Relaxed structures: P63/mmc Al5C3N(0001) on P63/mmc WSe2(0001)

1 cell of Al5C3N(0001) on 1 of WSe2(0001), with [2-1-10] along [11-20]; the film is strained by −0.7% and −0.7% in the plane and +0.4% along its normal. The learned potential PET-MAD placed the film on the substrate, for up to three pairs of terminations. DFT then relaxed up to 6 Å on each side of the interface, with the rest of the substrate held and the rest of the film rigid, and the same atoms of each slab alone.

The interface (10 Al, 6 C, 2 N, 8 Se and 4 W atoms), relaxed in r2SCAN+rVV10:
30
Lattice="3.2993 0 0 -1.6497 2.8573 0 0 0 60.48" pbc="T T F"
Se 1.656 0.946 7.854
W 0.004 1.898 9.518
Se 1.653 0.945 11.178
Se 0 1.905 14.494
W 1.65 0.952 16.16
Se 0 1.905 17.827
Se 1.65 0.952 21.036
W 0 1.905 22.702
Se 1.65 0.952 24.368
Se 1.639 2.85 27.602
W -0.011 1.898 29.266
Se 1.638 2.85 30.926
Al 1.624 2.848 33.783
C 1.625 0.943 34.05
Al 1.624 0.943 35.982
C 1.625 2.848 36.984
Al -0.025 1.895 37.978
C -0.025 1.895 39.895
Al 1.625 2.847 40.193
Al -0.025 1.895 42.193
N 1.625 2.847 42.194
Al 1.625 2.847 44.195
C -0.025 1.894 44.493
Al -0.025 1.895 46.41
C 1.625 2.847 47.405
Al 1.625 0.942 48.398
C 1.627 0.938 50.308
Al 1.626 2.843 50.633
Al 1.627 0.938 52.532
N 1.627 2.843 52.671

The strained slab of P63/mmc Al5C3N(0001) alone (10 Al, 6 C and 2 N atoms), relaxed in r2SCAN+rVV10:
18
Lattice="3.2993 0 0 -1.6497 2.8573 0 0 0 32" pbc="T T F"
Al 1.621 2.847 6.575
C 1.621 0.942 6.811
Al 1.621 0.943 8.748
C 1.622 2.848 9.75
Al -0.028 1.896 10.746
C -0.027 1.897 12.662
Al 1.622 2.849 12.96
Al -0.027 1.897 14.961
N 1.622 2.849 14.961
Al 1.622 2.849 16.962
C -0.027 1.897 17.26
Al -0.027 1.897 19.178
C 1.623 2.849 20.173
Al 1.623 0.945 21.165
C 1.624 0.941 23.076
Al 1.624 2.845 23.4
Al 1.624 0.941 25.299
N 1.625 2.845 25.438

The interface (10 Al, 6 C, 2 N, 8 Se and 4 W atoms), relaxed in r2SCAN+rVV10:
30
Lattice="3.2993 0 0 -1.6497 2.8573 0 0 0 60.48" pbc="T T F"
Se 1.656 0.946 7.821
W 0.004 1.898 9.484
Se 1.653 0.945 11.145
Se 0 1.905 14.461
W 1.65 0.952 16.127
Se 0 1.905 17.793
Se 1.65 0.952 21.003
W 0 1.905 22.669
Se 1.65 0.952 24.335
Se 0.033 1.935 27.544
W 1.683 0.983 29.211
Se 0.034 1.936 30.87
N 0.046 0.049 33.857
Al 0.046 1.954 33.973
Al 0.046 0.05 35.882
C 0.046 1.954 36.2
Al 0.046 1.955 38.113
C 0.046 0.051 39.111
Al 1.696 1.003 40.106
C 1.696 1.003 42.024
Al 0.046 0.051 42.322
N 0.046 0.05 44.323
Al 1.696 1.003 44.323
Al 0.046 0.05 46.324
C 1.696 1.003 46.622
Al 1.696 1.002 48.536
C 0.047 0.049 49.522
Al 0.05 1.953 50.532
C 0.046 1.954 52.473
Al 0.045 0.05 52.727

The strained slab of P63/mmc Al5C3N(0001) alone (10 Al, 6 C and 2 N atoms), relaxed in r2SCAN+rVV10:
18
Lattice="3.2993 0 0 -1.6497 2.8573 0 0 0 32" pbc="T T F"
N 0.052 0.059 6.563
Al 0.052 1.964 6.699
Al 0.052 0.059 8.595
C 0.052 1.964 8.913
Al 0.052 1.965 10.827
C 0.051 0.061 11.824
Al 1.701 1.013 12.819
C 1.701 1.013 14.737
Al 0.051 0.061 15.035
N 0.051 0.06 17.036
Al 1.701 1.013 17.035
Al 0.051 0.06 19.037
C 1.701 1.013 19.335
Al 1.702 1.012 21.248
C 0.052 0.059 22.234
Al 0.055 1.963 23.245
C 0.051 1.964 25.186
Al 0.051 0.06 25.439
